Relaxed surfaces of Mo2S4SiSe2 (Cmm2)

Miller indices refer to the conventional cell with roughly a = 6.2 Å, b = 24.5 Å, c = 5.5 Å. A slab's termination, or an adsorbate's site, needn't be the most stable one. Unless it was free, the lattice is the bulk crystal's, which may come from another functional.

A (010) slab (4 Mo, 8 S, 4 Se and 2 Si atoms), relaxed in r2SCAN+rVV10 with the first 6 atoms held:
18
Lattice="5.5159 0 0 0 6.2135 0 0 0 23.496" pbc="T T F"
S 1.837 0 10.42
S 4.59 1.552 10.421
S 1.824 3.107 10.418
S 4.59 4.662 10.421
Se 0.23 0 13.71
Se 3.411 3.107 13.711
S 1.833 0 7.292
S 4.589 1.552 7.29
S 1.83 3.107 7.291
S 4.589 4.661 7.29
Mo 0 0 8.856
Mo 2.758 1.554 8.856
Mo 5.512 3.107 8.854
Mo 2.758 4.66 8.856
Si 4.58 1.554 14.959
Si 4.58 4.66 14.959
Se 3.422 0 16.212
Se 0.223 3.107 16.212

A (130) slab (24 Mo, 48 S, 24 Se and 12 Si atoms), relaxed in r2SCAN+rVV10 with the first 40 atoms held:
108
Lattice="11.0319 0 0 0 15.3566 0 0 0 29.3948" pbc="T T F"
Mo 5.511 3.771 12.228
Mo 11.026 3.771 12.228
Si 4.579 11.449 12.228
Si 10.095 11.449 12.228
S 4.59 5.959 12.514
S 10.106 5.959 12.514
Se 0.23 13.384 12.705
Se 5.746 13.384 12.705
S 1.824 2.529 13.177
S 7.34 2.529 13.177
Mo 2.759 4.714 13.462
Mo 8.275 4.714 13.462
S 1.837 6.9 13.748
S 7.353 6.9 13.748
Se 3.411 11.401 14.22
Se 8.927 11.401 14.22
S 4.59 3.471 14.414
S 10.106 3.471 14.414
Mo 0.002 5.657 14.697
Mo 5.517 5.657 14.697
Si 4.579 13.335 14.697
Si 10.095 13.335 14.697
S 4.59 7.843 14.98
S 10.106 7.843 14.98
Se 3.411 15.269 15.175
Se 8.927 15.269 15.175
S 1.837 4.413 15.647
S 7.353 4.413 15.647
Mo 2.759 6.6 15.932
Mo 8.275 6.6 15.932
S 1.824 8.784 16.218
S 7.34 8.784 16.218
Se 0.23 13.286 16.689
Se 5.746 13.286 16.689
S 4.59 5.354 16.881
S 10.106 5.354 16.881
Mo 5.511 7.542 17.167
Mo 11.026 7.542 17.167
Si 4.579 15.221 17.167
Si 10.095 15.221 17.167
S 2.075 14.632 6.673
S 7.59 14.9 7.002
S 10.131 2.075 7.494
Mo 0.219 0.063 7.619
S 4.595 1.324 7.554
Si 0.935 8.363 7.71
Se 4.586 8.743 8.031
Se 0.774 10.694 8.137
Mo 2.347 0.806 8.534
Mo 8.305 0.815 8.532
S 1.815 3.043 8.708
S 7.363 2.991 8.698
S 4.595 15.086 8.848
Se 10.062 7.815 9.041
Se 2.862 7.798 9.474
S 10.125 14.89 9.554
Mo 5.585 1.797 9.759
Mo 11.018 1.846 9.816
Si 10.511 9.882 9.797
S 4.617 3.967 9.987
S 10.096 4.036 10.039
Si 4.153 9.649 10.026
Se 8.846 11.396 10.337
Se 3.336 11.722 10.317
S 1.815 0.502 10.75
S 7.369 0.507 10.688
Mo 2.777 2.747 10.953
Mo 8.284 2.771 10.972
S 1.851 4.954 11.251
S 7.354 4.975 11.256
Se 5.593 9.456 11.759
S 4.619 1.542 11.918
Se 0.433 9.681 11.889
S 10.095 1.579 11.99
S 4.579 9.735 17.404
Se 5.949 1.633 17.505
S 10.135 9.772 17.477
Se 0.077 1.858 17.636
S 1.838 6.338 18.139
S 7.367 6.36 18.143
Mo 2.768 8.543 18.423
Mo 8.293 8.566 18.442
S 7.331 10.812 18.645
S 1.853 10.807 18.707
Se 8.852 14.948 19.078
Se 3.33 15.274 19.058
Si 9.669 1.665 19.368
S 4.58 7.277 19.356
S 10.133 7.347 19.407
Si 4.995 1.431 19.598
Mo 0.069 9.516 19.636
Mo 5.502 9.467 19.579
S 4.609 11.78 19.841
Se 8.378 3.516 19.921
Se 4.546 3.499 20.354
S 10.111 11.584 20.547
S 1.847 8.323 20.696
S 7.331 8.27 20.686
Mo 2.79 10.499 20.863
Mo 7.863 10.508 20.861
Se 6.29 0.62 21.258
Se 10.102 2.571 21.364
Si 6.451 2.951 21.684
S 10.111 9.989 21.84
Mo 5.735 11.251 21.776
S 4.615 9.238 21.9
S 2.074 11.771 22.393
S 7.591 12.038 22.722

A (061) slab (16 Mo, 32 S, 16 Se and 8 Si atoms), relaxed in r2SCAN+rVV10 with the first 28 atoms held:
72
Lattice="6.2135 0 0 3.1068 20.5617 0 0 0 27.7964" pbc="T T F"
S 1.552 8.919 11.891
S 4.662 8.919 11.891
Se 6.214 14.38 11.95
Si 4.66 16.06 12.261
Si 7.767 16.06 12.261
S 1.552 2.621 12.645
S 4.662 2.621 12.645
Se 6.214 17.74 12.572
Mo 1.554 5.024 12.818
Mo 4.66 5.024 12.818
S 3.107 6.704 13.521
S 6.214 6.695 13.53
Se 3.107 11.82 13.838
Se 3.107 15.861 13.958
S 3.107 0.409 14.279
S 6.214 0.398 14.286
Mo 3.107 2.81 14.451
Mo 6.214 2.804 14.455
S 1.552 4.48 15.165
S 4.662 4.48 15.165
Se 6.214 9.94 15.224
Si 4.66 11.62 15.535
Si 7.767 11.62 15.535
Se 6.214 13.301 15.846
S 4.659 18.744 15.919
S 7.768 18.744 15.919
Mo 1.554 0.585 16.092
Mo 4.66 0.585 16.092
S 7.765 12.17 6.473
Se 3.095 20.456 7.419
S 3.152 9.324 7.693
S 6.172 9.323 7.696
Mo 3.114 11.6 8.034
Mo 6.214 11.597 8.045
S 4.666 13.273 8.033
Se 6.202 18.556 8.745
Si 4.649 20.23 9.106
Si 7.755 20.23 9.106
Se 3.095 1.343 9.422
S 1.553 7.068 9.358
S 4.661 7.085 9.363
Mo 1.555 9.465 9.54
Mo 4.661 9.49 9.568
S 3.062 11.197 10.29
S 6.26 11.182 10.304
Se 3.106 16.16 10.553
Se 3.095 20.06 10.81
S 3.107 4.848 11.006
S 6.214 4.842 11.007
Mo 6.215 7.247 11.175
Mo 3.106 7.251 11.172
S 3.107 2.262 16.802
S 6.214 2.255 16.803
Se 3.116 7.624 16.984
Se 3.107 11.52 17.242
S 6.213 16.45 17.481
S 3.107 16.461 17.57
Mo 3.107 18.915 17.715
Mo 6.214 18.91 17.723
S 1.551 0.017 18.436
S 4.662 0.017 18.436
Se 6.222 5.766 18.362
Si 1.562 7.439 18.686
Si 4.669 7.439 18.686
Se 6.222 9.11 19.055
Mo 4.747 16.684 19.291
Mo 7.68 16.683 19.291
S 3.107 18.241 20.074
S 6.214 18.311 20.127
Se 3.116 7.2 20.371
S 5.116 14.841 20.528
S 7.311 14.842 20.529

A (041) slab (12 Mo, 24 S, 12 Se and 6 Si atoms), relaxed in r2SCAN+rVV10 with the first 18 atoms held:
54
Lattice="6.2135 0 0 3.1068 16.4517 0 0 0 26.1696" pbc="T T F"
Se 3.107 14.067 11.382
Mo 1.554 7.204 11.735
Mo 4.66 7.204 11.735
S 1.552 4.815 12.043
S 4.662 4.815 12.043
S 3.107 8.99 12.089
S 6.214 8.983 12.1
Se 6.214 12.501 13.114
Si 4.66 14.209 13.085
Si 7.767 14.209 13.085
Se 6.214 15.918 13.055
Mo 3.107 5.359 13.776
Mo 6.214 5.354 13.781
S 3.107 2.973 14.085
S 6.214 2.963 14.094
S 1.552 7.138 14.143
S 4.662 7.138 14.143
Se 3.107 14.353 14.788
S 6.213 11.129 6.163
Se 6.225 0.778 7.458
S 3.107 12.515 7.505
Mo 4.657 10.867 7.811
Mo 7.769 10.867 7.81
S 4.618 8.566 7.904
S 7.809 8.566 7.904
Se 3.119 2.747 9.032
Si 1.564 1.048 9.139
Si 4.673 1.049 9.139
Se 6.226 15.784 9.196
Mo 3.107 9.089 9.708
Mo 6.214 9.059 9.69
S 3.107 6.69 9.986
S 6.214 6.67 9.987
S 4.706 10.897 10.104
S 7.72 10.897 10.104
Se 6.226 1.39 10.818
Se 3.166 10.551 15.347
Mo 1.554 3.495 15.816
Mo 4.659 3.487 15.826
S 4.663 1.024 16.093
S 1.553 1.067 16.167
S 3.106 5.27 16.188
S 6.214 5.266 16.192
Si 4.718 10.837 17.036
Si 7.825 10.836 17.035
Se 6.272 12.552 17.001
Se 6.271 9.135 17.116
Mo 3.193 1.629 17.811
Mo 6.128 1.631 17.813
S 1.555 3.315 18.263
S 4.66 3.392 18.303
Se 3.165 11.06 18.724
S 3.565 0.079 19.4
S 5.761 0.076 19.399
